Relaxed point defects in ZnMoO4 (C2/m)

Each is one defect in a periodic cell, named by the atoms that it adds and removes. Nearby atoms may have rearranged, and its site needn't be the most stable one. Unless it was free, the lattice is the bulk crystal's, which may come from another functional.

O in place of one Mo atom (Mo15O65Zn16, charge +4, atomic moments summing to 1.7 μB), loosely relaxed in r2SCAN:
96
Lattice="-8.2398 0 -6.7086 2.0605 -9.2965 -6.7164 -2.0605 -9.2965 6.7164" pbc="T T T"
Zn -7.179 -11.187 -10.097
O -4.182 -10.034 -9.898
O -5.762 -6.211 -9.877
O -5.439 -9.657 -9.77
O -5.938 -12.682 -9.401
O -7.381 -10.567 -8.16
O -7.278 -7.936 -8.187
O 0.23 -9.371 -7.698
O -4.936 -4.619 -7.684
Zn -5.773 -9.271 -7.612
O -4.277 -7.935 -7.563
O -4.575 -14.357 -7.477
O -4.307 -10.635 -7.366
Mo -3.067 -11.643 -6.66
Mo -8.178 -11.479 -6.743
Mo -3.079 -6.973 -6.73
O -7.161 -15.062 -6.003
O -6.879 -12.376 -6.035
O -1.844 -7.959 -6.021
O -7.043 -6.192 -6.029
O -1.812 -10.705 -5.927
O -7.104 -3.466 -5.923
O -6.656 -9.255 -5.828
Zn -0.292 -9.314 -5.752
Zn -5.524 -4.712 -5.752
Zn -5.54 -13.854 -5.712
O -5.918 -17.556 -5.505
O 1.301 -7.872 -5.377
O -3.943 -6.074 -5.419
O -3.988 -3.194 -5.368
O -3.896 -12.583 -5.348
O 1.371 -10.69 -5.323
O -4.291 -15.741 -5.176
O -5.036 -17.161 -4.745
Mo -1.2 -14.036 -4.109
Mo -6.359 -9.27 -4.068
O -0.219 -12.615 -3.982
Mo -1.134 -4.489 -3.982
O -6.066 -1.821 -3.821
O -5.439 -10.672 -3.653
O -0.267 -9.25 -3.656
O -5.478 -13.892 -3.569
O -5.503 -7.838 -3.645
O -0.218 -5.907 -3.57
O -5.57 -4.693 -3.594
Zn -4.06 -6.4 -3.453
Zn 0.971 -7.469 -3.449
Zn -4.122 -12.145 -3.311
O -2.758 -7.91 -3.252
Zn -4.101 -3.084 -3.34
Zn -3.994 -15.373 -3.154
O -8.035 -12.59 -3.239
O -3.151 -1.337 -3.158
O -7.952 -9.32 -3.118
O -2.751 -4.633 -3.112
O -3.014 -17.096 -3.023
O -2.677 -13.842 -3.035
O -2.676 -10.755 -3.01
O -7.948 -6.197 -3.044
Mo -7.12 -13.966 -2.713
Mo -1.844 -9.264 -2.699
Mo -7.044 -4.83 -2.514
O -4.176 -6.167 -1.462
O -4.386 -12.421 -1.293
O -4.38 -3.266 -1.307
O -4.32 -15.225 -1.225
O -9.412 -10.733 -1.177
O -9.421 -7.883 -1.209
Zn -7.9 -9.261 -1.075
Zn -2.748 -4.691 -0.967
Zn -2.712 -13.794 -0.882
O -1.587 -9.07 -0.936
O -1.343 -15.332 -0.759
O -1.065 -12.56 -0.783
O -6.281 -7.865 -0.815
O -1.182 -6.068 -0.747
O -6.455 -10.529 -0.617
O -1.349 -3.304 -0.63
Mo -5.111 -6.833 -0.092
Mo -0.043 -16.188 0.001
Mo -0.046 -7.149 -0.036
Mo -5.202 -11.546 0.057
Mo -0.018 -2.397 0.053
O -3.986 -7.868 0.693
O -3.958 -10.569 0.783
O -3.759 -5.042 0.901
O -3.357 -13.688 0.992
Zn -2.441 -9.275 0.975
O -0.874 -10.699 1.298
O -0.924 -7.892 1.366
O -2.577 -9.268 3.13
O -2.415 -6.132 3.162
O -2.478 -12.311 3.301
Zn -1.059 -10.957 3.408
Zn -1.13 -7.66 3.408
Mo -4.202 -9.281 4.015

O in place of one Mo atom (Mo15O65Zn16, charge -2), loosely relaxed in r2SCAN:
96
Lattice="-8.2398 0 -6.7086 2.0605 -9.2965 -6.7164 -2.0605 -9.2965 6.7164" pbc="T T T"
O -4.021 -9.605 -10.489
Zn -7.05 -10.89 -10.037
Zn -7.064 -7.739 -10.031
O -3.131 -8.875 -9.929
O -5.992 -12.625 -9.815
O -5.685 -6.301 -9.693
O -5.993 -9.325 -9.532
O -7.551 -10.901 -7.958
O -7.688 -7.699 -8.034
Zn -5.623 -9.262 -7.688
O 0.44 -9.251 -7.699
O -4.849 -14.016 -7.634
O -4.809 -4.56 -7.64
O -4.231 -10.684 -7.394
O -4.226 -7.841 -7.403
Mo -8.079 -1.903 -6.695
Mo -8.081 -16.685 -6.637
Mo -3.021 -11.682 -6.65
Mo -3.019 -6.87 -6.627
O -7.057 -12.815 -5.971
O -7.012 -5.841 -6.001
O -6.925 -3.005 -5.992
O -6.886 -15.662 -5.87
O -1.838 -10.634 -5.944
O -6.358 -9.184 -5.875
O -1.885 -7.959 -5.903
Zn -5.532 -14.086 -5.745
Zn -0.299 -9.309 -5.668
Zn -5.514 -4.507 -5.744
O -3.945 -12.537 -5.354
O -3.887 -3.2 -5.351
O -3.919 -15.381 -5.33
O 1.073 -10.761 -5.315
O 1.035 -7.855 -5.283
O -3.983 -6.047 -5.334
Mo -6.243 -9.298 -4.109
Mo -1.131 -13.737 -4.044
Mo -1.147 -4.717 -4.042
O -5.609 -10.862 -3.663
O -5.858 -1.622 -3.687
O -5.467 -13.999 -3.599
O -5.477 -4.538 -3.605
O -0.43 -9.315 -3.525
O -5.292 -7.962 -3.517
O -0.349 -12.331 -3.438
O -0.102 -5.927 -3.399
Zn -4.149 -2.869 -3.365
Zn -3.99 -15.49 -3.337
O -8.069 -12.777 -3.276
Zn -4.151 -12.222 -3.329
O -7.846 -9.21 -3.305
Zn -4.111 -6.281 -3.306
O -2.984 -10.578 -3.246
O -7.787 -6.151 -3.235
O -2.816 -17.072 -3.122
O -2.684 -13.893 -3.066
O -2.879 -1.355 -3.127
O -2.684 -7.669 -3.039
O -2.69 -4.638 -3.049
Mo -7.062 -14.043 -2.669
Mo -2.012 -9.24 -2.679
Mo -7.071 -4.681 -2.68
O -9.292 -10.765 -1.609
O -9.358 -7.772 -1.573
O -4.244 -15.37 -1.352
O -4.269 -3.185 -1.37
O -4.392 -12.481 -1.333
O -4.45 -6.041 -1.319
Zn -7.995 -9.262 -1.109
Zn -2.552 -4.209 -0.953
Zn -2.537 -14.331 -0.87
O -1.845 -9.403 -0.94
O -1.06 -2.914 -0.818
O -1.029 -15.583 -0.694
O -6.439 -10.592 -0.72
O -6.454 -7.962 -0.703
O -1.38 -12.771 -0.599
O -1.349 -5.723 -0.585
Mo -0.064 -11.804 0.041
Mo -5.19 -11.578 -0.022
Mo -5.203 -6.977 -0.012
Mo -0.087 -6.77 0.018
O -9.372 -9.298 0.416
O -3.942 -10.609 0.699
O -3.923 -7.931 0.674
Zn -2.382 -9.294 0.943
O -3.451 -4.223 0.926
O -3.491 -14.384 0.951
O -0.769 -10.732 1.325
O -0.877 -7.813 1.272
O -2.474 -12.448 2.787
O -2.248 -5.875 2.927
O -2.487 -9.26 3.003
Zn -1.023 -11.11 3.247
Zn -1.032 -7.518 3.246
Mo -4.009 -9.238 3.997

O in place of one Mo atom (Mo15O65Zn16, charge +3, atomic moments summing to 0.9 μB), loosely relaxed in r2SCAN:
96
Lattice="-8.2398 0 -6.7086 2.0605 -9.2965 -6.7164 -2.0605 -9.2965 6.7164" pbc="T T T"
Zn -7.193 -11.183 -10.085
O -4.265 -9.923 -9.973
O -5.713 -6.208 -9.848
O -5.533 -9.587 -9.738
O -5.963 -12.717 -9.412
O -7.395 -10.631 -8.134
O -7.346 -7.871 -8.095
O 0.239 -9.348 -7.7
O -4.909 -4.563 -7.683
Zn -5.835 -9.265 -7.612
O -4.568 -14.361 -7.473
O -4.28 -7.958 -7.52
O -4.303 -10.645 -7.41
Mo -3.067 -11.637 -6.686
Mo -8.188 -11.523 -6.743
Mo -8.231 -7.029 -6.725
Mo -3.08 -6.979 -6.719
O -7.159 -15.068 -6.023
O -6.882 -12.406 -6.02
O -1.813 -10.682 -5.973
O -1.824 -7.944 -6.013
O -6.996 -6.093 -5.957
O -7.098 -3.409 -5.933
O -6.569 -9.328 -5.786
Zn -5.538 -13.853 -5.715
Zn -0.281 -9.296 -5.734
Zn -5.515 -4.684 -5.75
O -5.929 -17.553 -5.519
O -3.892 -12.57 -5.366
O 1.313 -7.858 -5.355
O -3.93 -6.07 -5.411
O -3.997 -3.197 -5.354
O 1.376 -10.659 -5.321
O -4.304 -15.754 -5.177
O -5.047 -17.163 -4.752
Mo -1.197 -14.049 -4.118
O -0.223 -12.622 -4.013
Mo -6.333 -9.286 -4.037
Mo -1.122 -4.5 -3.974
O -6.164 -1.736 -3.842
O -5.454 -13.877 -3.578
O -5.442 -10.689 -3.56
O -0.239 -9.276 -3.631
O -5.477 -7.844 -3.629
O -0.18 -5.897 -3.561
O -5.565 -4.663 -3.582
Zn -4.033 -6.416 -3.453
Zn 0.985 -7.48 -3.377
O -8.049 -12.609 -3.261
Zn -4.116 -12.166 -3.313
Zn -4.092 -3.093 -3.338
Zn -4 -15.378 -3.156
O -2.668 -10.792 -3.151
O -2.739 -7.923 -3.24
O -7.952 -9.318 -3.125
O -2.741 -4.652 -3.112
O -3.159 -1.339 -3.139
O -3.016 -17.1 -3.032
O -2.668 -13.866 -3.038
O -7.92 -6.224 -3.041
Mo -7.099 -13.955 -2.711
Mo -1.855 -9.319 -2.723
Mo -7.04 -4.84 -2.514
O -4.179 -6.177 -1.466
O -4.347 -12.412 -1.277
O -4.357 -3.284 -1.311
O -4.342 -15.235 -1.236
O -9.419 -10.712 -1.205
O -9.424 -7.885 -1.22
Zn -7.9 -9.256 -1.086
O -1.715 -9.26 -0.964
Zn -2.743 -4.683 -0.965
Zn -2.718 -13.806 -0.876
O -1.36 -15.358 -0.758
O -1.073 -12.612 -0.787
O -6.276 -7.877 -0.815
O -1.183 -5.977 -0.721
O -6.473 -10.543 -0.623
O -1.359 -3.255 -0.633
Mo -5.108 -6.838 -0.094
Mo -0.046 -16.2 0
Mo -0.022 -2.354 0.041
Mo -5.215 -11.554 0.056
O -3.983 -7.868 0.695
O -4.007 -10.564 0.807
O -3.78 -5.062 0.902
O -3.358 -13.721 1.001
Zn -2.417 -9.279 0.961
O -0.874 -10.726 1.299
O -0.867 -7.893 1.319
O -2.584 -9.263 3.115
O -2.394 -6.139 3.145
O -2.492 -12.305 3.296
Zn -1.042 -10.969 3.37
Zn -1.106 -7.673 3.366
Mo -4.198 -9.28 4.012

O in place of one Mo atom (Mo15O65Zn16, charge +1, atomic moments summing to 0.8 μB), loosely relaxed in r2SCAN:
96
Lattice="-8.2398 0 -6.7086 2.0605 -9.2965 -6.7164 -2.0605 -9.2965 6.7164" pbc="T T T"
Mo -4.239 -9.327 -10.709
Zn -7.198 -7.547 -10.057
O -5.862 -6.02 -10.043
O -5.951 -12.561 -9.891
O -5.86 -9.298 -9.825
O -7.361 -7.853 -8.064
O -7.389 -10.873 -7.967
O -4.828 -13.913 -7.665
O 0.35 -9.486 -7.736
Zn -5.892 -9.323 -7.665
O -4.89 -4.711 -7.716
O -4.378 -7.963 -7.463
O -4.357 -10.659 -7.39
O -7.045 -15.865 -7.072
Mo -8.188 -11.863 -6.695
Mo -3.039 -11.555 -6.696
Mo -3.176 -6.96 -6.714
Mo -8.224 -2.223 -6.701
O -6.981 -12.919 -5.966
O -1.827 -10.54 -6
O -1.939 -7.92 -5.97
O -7.051 -5.951 -5.982
O -6.998 -3.218 -5.974
Zn -0.317 -9.199 -5.846
Zn -5.495 -4.6 -5.766
Zn -5.227 -13.8 -5.7
O -6.508 -9.177 -5.732
O -3.963 -15.37 -5.387
O 1.242 -10.623 -5.384
O 1.079 -7.717 -5.42
O -3.994 -6.04 -5.387
O -3.934 -3.2 -5.395
O -3.745 -12.492 -5.317
Mo -6.293 -9.265 -3.994
Mo -1.16 -4.575 -3.958
Mo -1.108 -13.997 -3.935
O -5.455 -17.157 -3.598
O -5.45 -13.899 -3.618
O -0.355 -12.471 -3.593
O -5.483 -10.756 -3.622
O -0.32 -9.264 -3.625
O -5.497 -4.607 -3.595
O -5.382 -7.88 -3.501
Zn -9.215 -7.588 -3.509
O -0.31 -6.024 -3.54
Zn 0.999 -10.971 -3.371
O -5.466 -1.445 -3.43
Zn -4.133 -15.649 -3.335
Zn -4.075 -12.204 -3.305
Zn -9.254 -10.943 -3.347
Zn -4.114 -6.296 -3.348
Zn -4.12 -2.946 -3.333
O -2.792 -1.4 -3.3
O -2.741 -7.764 -3.178
O -2.77 -17.121 -3.067
O -2.721 -14.012 -3.06
O -7.903 -12.433 -3.134
O -2.812 -10.663 -3.133
O -7.871 -6.161 -3.118
O -7.898 -9.209 -3.046
O -2.761 -4.597 -3.049
Mo -7.079 -13.91 -2.749
Mo -1.923 -9.225 -2.728
Mo -7.097 -4.657 -2.698
O -4.389 -15.359 -1.318
O -4.274 -12.572 -1.326
O -9.404 -10.621 -1.315
O -4.331 -6.085 -1.291
O -4.259 -3.2 -1.263
O -1.706 -9.206 -0.984
O -9.395 -7.55 -1.027
Zn -2.834 -14.014 -0.928
Zn -7.749 -9.484 -0.904
Zn -2.742 -4.628 -0.904
O -1.202 -5.971 -0.796
O -1.173 -12.868 -0.72
O -6.149 -10.616 -0.736
O -6.445 -7.935 -0.728
O -1.202 -3.247 -0.689
O -1.774 -15.831 -0.445
Mo -5.176 -6.997 0.009
Mo 0.009 -6.959 -0.048
Mo -5.016 -11.67 0.051
O -1.12 -15.754 0.697
O -3.998 -8.038 0.745
O -3.73 -10.749 0.771
Zn -2.339 -9.311 0.912
O -3.457 -13.82 1.009
O -8.481 -9.434 0.971
O -3.31 -4.862 1.036
O -0.733 -10.867 1.282
O -0.864 -7.879 1.251
O -2.341 -9.241 3.089
O -2.352 -12.443 3.226
O -2.271 -6.07 3.4
Mo -3.979 -9.303 3.97

O in place of one Mo atom (Mo15O65Zn16, charge -1, atomic moments summing to 0.9 μB), loosely relaxed in r2SCAN:
96
Lattice="-8.2398 0 -6.7086 2.0605 -9.2965 -6.7164 -2.0605 -9.2965 6.7164" pbc="T T T"
O -3.991 -9.629 -10.492
Zn -7.047 -10.919 -10.025
Zn -7.099 -7.697 -10.022
O -6.016 -12.67 -9.865
O -3.129 -8.901 -9.87
O -5.692 -6.281 -9.701
O -6.009 -9.31 -9.553
O -7.486 -10.861 -7.958
O -7.655 -7.743 -8.022
Zn -5.646 -9.262 -7.685
O 0.42 -9.242 -7.699
O -4.865 -13.997 -7.645
O -4.798 -4.555 -7.639
O -4.217 -10.651 -7.396
O -4.233 -7.85 -7.399
Mo -8.163 -16.536 -6.668
Mo -3.017 -11.664 -6.665
Mo -8.139 -2.023 -6.734
Mo -3.018 -6.881 -6.639
O -7.051 -12.762 -5.954
O -1.797 -10.657 -5.957
O -6.999 -5.884 -5.979
O -6.976 -3.101 -6.045
O -6.955 -15.546 -5.912
O -6.364 -9.174 -5.857
O -1.867 -7.956 -5.916
Zn -5.502 -14.013 -5.736
Zn -0.299 -9.307 -5.677
Zn -5.492 -4.561 -5.73
O -3.926 -12.533 -5.368
O -3.891 -3.205 -5.36
O -3.941 -15.38 -5.336
O 1.156 -10.726 -5.326
O 1.073 -7.841 -5.303
O -3.963 -6.054 -5.334
Mo -6.241 -9.303 -4.1
Mo -1.117 -13.756 -4.028
Mo -1.146 -4.7 -4.035
O -5.604 -10.867 -3.669
O -5.863 -1.661 -3.709
O -5.466 -13.976 -3.597
O -5.485 -4.567 -3.606
O -0.354 -12.316 -3.472
O -0.402 -9.317 -3.548
O -5.272 -7.986 -3.502
O -0.113 -5.934 -3.414
Zn -4.161 -2.875 -3.366
Zn -3.994 -15.489 -3.341
Zn -4.134 -12.214 -3.336
O -2.974 -10.563 -3.266
O -7.845 -9.214 -3.261
Zn -4.097 -6.305 -3.309
O -8.072 -12.744 -3.24
O -7.786 -6.203 -3.19
O -2.821 -17.069 -3.139
O -2.69 -13.876 -3.074
O -2.701 -4.648 -3.06
O -2.876 -1.363 -3.136
O -2.657 -7.675 -3.016
Mo -7.062 -14.027 -2.666
Mo -1.984 -9.249 -2.681
Mo -7.081 -4.705 -2.688
O -9.315 -10.728 -1.558
O -9.369 -7.829 -1.501
O -4.261 -15.364 -1.356
O -4.285 -3.198 -1.365
O -4.333 -12.495 -1.313
O -4.433 -6.033 -1.308
Zn -7.917 -9.27 -1.163
Zn -2.646 -4.357 -0.96
Zn -2.648 -14.149 -0.911
O -1.823 -9.445 -0.944
O -1.129 -3 -0.815
O -1.088 -15.469 -0.729
O -6.432 -10.62 -0.743
O -6.439 -7.97 -0.692
O -1.343 -12.707 -0.629
O -1.318 -5.767 -0.603
Mo -0.04 -11.747 0.038
Mo -5.183 -11.593 -0.02
Mo -5.198 -6.968 -0.001
Mo -0.067 -6.81 0.025
O -9.375 -9.28 0.373
O -3.964 -10.6 0.712
O -3.921 -7.918 0.693
Zn -2.386 -9.292 0.942
O -3.431 -4.313 0.941
O -3.476 -14.33 0.951
O -0.765 -10.706 1.336
O -0.882 -7.826 1.283
O -2.476 -12.429 2.842
O -2.486 -9.248 3.024
O -2.242 -5.889 3.013
Zn -1.023 -11.092 3.26
Zn -1.046 -7.542 3.267
Mo -4.029 -9.237 3.992

Zn in place of one O atom (Mo16O63Zn17, charge +2), loosely relaxed in r2SCAN:
96
Lattice="-8.2398 0 -6.7086 2.0605 -9.2965 -6.7164 -2.0605 -9.2965 6.7164" pbc="T T T"
Mo -4.213 -9.379 -10.731
O -5.82 -6.03 -10.15
O -5.816 -12.426 -9.898
O -5.765 -9.42 -9.807
O -7.297 -7.889 -8.057
O -7.382 -10.824 -7.955
O -4.815 -13.896 -7.682
O -4.883 -4.821 -7.695
Zn -5.835 -9.317 -7.646
O 0.528 -8.908 -7.596
O -4.335 -10.686 -7.488
O -4.233 -8.001 -7.492
Mo -8.244 -11.751 -6.681
Mo -3.052 -11.589 -6.749
Mo -8.221 -7.035 -6.721
Mo -3.074 -6.962 -6.723
Mo -8.231 -2.342 -6.694
O -1.821 -10.563 -6.086
O -7.095 -12.896 -5.958
O -1.839 -7.912 -5.962
O -7.057 -5.989 -5.985
O -6.929 -3.264 -5.996
Zn -5.299 -13.702 -5.761
O -6.457 -9.208 -5.735
Zn -5.478 -4.668 -5.747
Zn -0.363 -9.319 -5.639
O -4.038 -15.292 -5.375
O 1.159 -10.74 -5.42
O -3.967 -6.092 -5.409
O -3.882 -3.206 -5.368
O -3.815 -12.436 -5.34
O 1.109 -7.853 -5.287
Zn -6.836 -15.926 -5.147
Mo -1.15 -14.01 -3.997
Mo -6.297 -9.284 -3.988
Mo -1.132 -4.651 -4
O -5.65 -16.986 -3.865
O -5.497 -13.853 -3.599
O -0.273 -12.571 -3.585
O -5.461 -10.75 -3.579
O -5.46 -4.617 -3.623
O -0.324 -9.343 -3.544
O -5.448 -7.865 -3.472
O -5.2 -1.328 -3.491
Zn -4.098 -15.621 -3.357
Zn -9.171 -7.551 -3.392
Zn -4.117 -6.342 -3.372
O -0.265 -6.044 -3.448
Zn -4.086 -12.201 -3.302
Zn 1.001 -11.021 -3.34
Zn 0.984 -7.583 -3.304
Zn -4.044 -3.005 -3.321
O -2.962 -17.325 -3.195
O -2.758 -7.829 -3.186
O -7.932 -6.008 -3.194
O -2.755 -13.96 -3.089
O -7.92 -9.299 -3.092
O -2.728 -4.646 -3.076
O -7.936 -12.43 -3.008
O -2.793 -10.713 -3.045
O -2.633 -1.521 -2.818
Mo -7.091 -13.899 -2.703
Mo -1.935 -9.258 -2.654
Mo -7.061 -4.589 -2.721
O -4.287 -15.383 -1.364
O -4.374 -12.511 -1.286
O -9.603 -10.666 -1.344
O -9.347 -7.798 -1.342
O -4.348 -6.085 -1.339
O -4.293 -3.267 -1.295
Zn -2.852 -13.901 -0.953
Zn -7.921 -9.319 -0.97
O -1.71 -9.163 -0.912
Zn -2.735 -4.716 -0.941
O -1.226 -6.09 -0.755
O -1.183 -15.204 -0.722
O -1.314 -12.594 -0.735
O -6.397 -10.607 -0.696
O -6.435 -7.919 -0.654
O -1.18 -3.393 -0.688
Mo -0.351 -16.601 -0.216
Mo -5.146 -11.562 0.041
Mo -5.192 -6.912 0.018
O -3.895 -10.59 0.767
O -3.984 -7.89 0.779
O -3.414 -14.071 0.975
O -8.639 -9.558 0.986
Zn -2.396 -9.234 0.958
O -3.418 -4.788 0.972
O -0.753 -10.767 1.323
O -0.819 -7.902 1.342
O -2.343 -12.475 3.072
O -2.456 -9.254 3.063
O -2.404 -6.171 3.219
Zn -1.039 -10.963 3.349
Mo -3.956 -9.277 4.065

Zn in place of one O atom (Mo16O63Zn17, charge +4), loosely relaxed in r2SCAN:
96
Lattice="-8.2398 0 -6.7086 2.0605 -9.2965 -6.7164 -2.0605 -9.2965 6.7164" pbc="T T T"
Mo -4.255 -9.272 -10.771
O -5.78 -12.49 -9.999
Zn -7.137 -11.028 -10.029
Zn -7.207 -7.707 -9.996
O -5.851 -9.346 -9.805
O -5.803 -6.013 -9.831
O -7.331 -7.902 -8.046
O -7.286 -11.112 -7.848
O -4.833 -13.788 -7.664
O 0.418 -9.022 -7.717
O -4.504 -10.811 -7.595
Zn -5.786 -9.267 -7.631
O -4.727 -4.814 -7.502
O -4.057 -8.172 -7.348
Mo -3.238 -11.713 -6.842
Mo -8.233 -12.007 -6.665
Mo -2.878 -7.098 -6.673
Mo -8.176 -6.99 -6.708
O -2.112 -10.6 -6.132
O -1.448 -7.925 -6.011
O -6.991 -3.226 -6.03
O -7.39 -13.548 -5.92
O -6.988 -5.989 -5.937
O -6.488 -9.042 -5.767
Zn -5.366 -13.903 -5.717
Zn -5.514 -4.584 -5.699
Zn -0.575 -9.647 -5.568
O 1.136 -10.618 -5.456
O -8.523 -16.768 -5.362
O -3.989 -15.341 -5.422
O -3.977 -12.511 -5.389
O -3.66 -6.211 -5.351
O -3.973 -3.17 -5.357
Zn -8.502 -14.767 -4.915
Mo -1.108 -4.54 -4.095
Mo -1.123 -13.939 -4.005
Mo -6.313 -9.222 -4.029
O 0.037 -5.942 -4.044
O -5.581 -17.03 -3.727
O -5.545 -10.74 -3.7
O -5.465 -13.918 -3.58
O -0.285 -9.321 -3.573
O -5.425 -4.68 -3.643
O -0.267 -12.493 -3.53
O -5.366 -7.885 -3.48
Zn -9.166 -7.513 -3.454
O -5.32 -1.273 -3.495
O -2.911 -17.367 -3.366
Zn -4.133 -15.645 -3.407
Zn -4.134 -12.158 -3.394
Zn -4.18 -2.95 -3.367
Zn -9.151 -10.951 -3.322
Zn -4.054 -6.356 -3.35
O -2.815 -10.678 -3.17
O -2.749 -13.948 -3.145
O -7.937 -9.201 -3.08
O -7.892 -6.046 -3.121
O -2.589 -4.703 -3.081
O -2.674 -1.595 -3.056
O -2.667 -7.808 -3.036
O -7.85 -12.477 -2.866
Mo -7.027 -4.611 -2.715
Mo -1.903 -9.304 -2.636
Mo -6.945 -13.906 -2.505
O -4.27 -15.434 -1.354
O -4.458 -12.493 -1.397
O -9.554 -10.577 -1.364
O -4.316 -3.269 -1.383
O -9.49 -7.608 -1.31
O -4.327 -6.027 -1.336
Zn -2.98 -13.866 -1.071
O -1.66 -9.399 -0.902
Zn -7.842 -9.315 -0.947
Zn -2.708 -4.658 -0.946
O -1.444 -15.349 -0.764
O -6.489 -7.842 -0.809
O -1.116 -5.991 -0.785
O -1.42 -12.603 -0.717
O -6.286 -10.552 -0.661
O -1.203 -3.248 -0.75
Mo -0.653 -16.824 -0.398
Mo -5.215 -6.934 -0.06
Mo 0.006 -2.248 -0.023
Mo -5.114 -11.604 0.055
O -4.027 -7.97 0.659
O -3.83 -10.673 0.772
O -3.535 -13.636 0.923
O -8.587 -9.476 0.919
Zn -2.455 -9.171 0.873
O -3.362 -4.634 0.964
O -0.873 -7.879 1.28
O -0.46 -10.991 1.39
O -2.438 -9.325 2.961
O -2.287 -12.432 3.104
O -2.371 -6.117 3.178
Mo -3.985 -9.371 3.864

Zn in place of one O atom (Mo16O63Zn17, charge -2), loosely relaxed in r2SCAN:
96
Lattice="-8.2398 0 -6.7086 2.0605 -9.2965 -6.7164 -2.0605 -9.2965 6.7164" pbc="T T T"
Mo -4.203 -9.318 -10.736
O -5.775 -12.387 -9.963
Zn -7.194 -10.985 -10.049
O -5.812 -9.351 -9.836
O -7.387 -7.843 -8.14
O -7.356 -10.782 -7.969
O -4.674 -13.683 -7.694
Zn -5.889 -9.314 -7.695
O -4.838 -5.002 -7.672
O -4.433 -7.906 -7.594
O 0.093 -9.123 -7.491
O -4.34 -10.666 -7.441
Mo -3.233 -6.935 -6.782
Mo -3.15 -11.714 -6.721
Mo -8.187 -2.345 -6.705
O -6.833 -3.241 -6.056
O -2.132 -8.007 -5.986
O -7.056 -5.95 -6.019
O -7.163 -12.745 -5.929
O -1.986 -10.728 -5.868
Zn -5.428 -14.013 -5.807
O -6.479 -9.13 -5.769
Zn -7.044 -15.77 -5.74
Zn -5.453 -4.655 -5.742
Zn -0.578 -9.369 -5.625
O -3.663 -15.322 -5.366
O -4.028 -12.565 -5.368
O 1.198 -10.859 -5.398
O 0.899 -8.031 -5.429
O -4.004 -6.076 -5.367
O -3.916 -3.175 -5.368
Mo -1.159 -13.886 -4.019
Mo -6.269 -9.257 -4.02
Mo -1.097 -4.662 -4.019
O -5.565 -17.021 -3.8
O -5.444 -10.742 -3.663
O -5.443 -4.634 -3.627
O -7.936 -15.301 -3.493
O -5.493 -13.938 -3.539
O -0.392 -9.443 -3.532
O -5.407 -7.848 -3.472
Zn 1.053 -7.615 -3.509
O -0.328 -6.141 -3.544
O -5.22 -1.305 -3.473
Zn -4.132 -15.616 -3.377
O -0.258 -12.526 -3.424
Zn -4.166 -12.266 -3.359
Zn -9.236 -7.549 -3.368
Zn -4.081 -6.313 -3.353
Zn -9.255 -10.94 -3.302
Zn -3.904 -2.833 -3.315
O -2.855 -17.144 -3.231
O -2.755 -13.893 -3.1
O -7.832 -9.312 -3.086
O -2.754 -7.856 -3.074
O -7.913 -5.998 -3.061
O -2.688 -4.61 -3.103
O -2.873 -10.749 -3.003
O -7.848 -12.394 -2.879
O -2.422 -1.566 -2.89
Mo -7.1 -13.957 -2.687
Mo -7.023 -4.541 -2.721
Mo -1.956 -9.329 -2.608
O -9.313 -7.801 -1.401
O -4.295 -15.412 -1.346
O -4.424 -12.541 -1.316
O -9.612 -10.595 -1.32
O -4.239 -6.021 -1.328
O -4.242 -3.181 -1.342
Zn -2.837 -13.941 -0.97
Zn -7.914 -9.176 -0.952
Zn -2.725 -4.603 -0.96
O -1.373 -15.315 -0.866
O -1.659 -9.317 -0.874
O -1.371 -12.546 -0.719
O -6.344 -10.531 -0.684
O -6.393 -7.85 -0.675
O -1.288 -6.069 -0.727
O -1.082 -3.427 -0.748
Mo -0.686 -16.876 -0.564
Mo -0.054 -11.667 0.017
Mo -5.142 -11.575 0.027
Mo -5.045 -6.963 -0.009
Mo 0.013 -7.002 -0.046
O -3.831 -8.023 0.641
O -3.84 -10.691 0.761
O -3.443 -13.969 0.961
O -8.574 -9.501 0.965
Zn -2.325 -9.305 1.032
O -3.393 -4.392 0.953
O -0.754 -7.878 1.332
O -0.766 -10.727 1.377
O -2.383 -6.082 2.983
O -2.199 -12.566 3.097
O -2.331 -9.221 3.051
Mo -3.93 -9.174 4.044
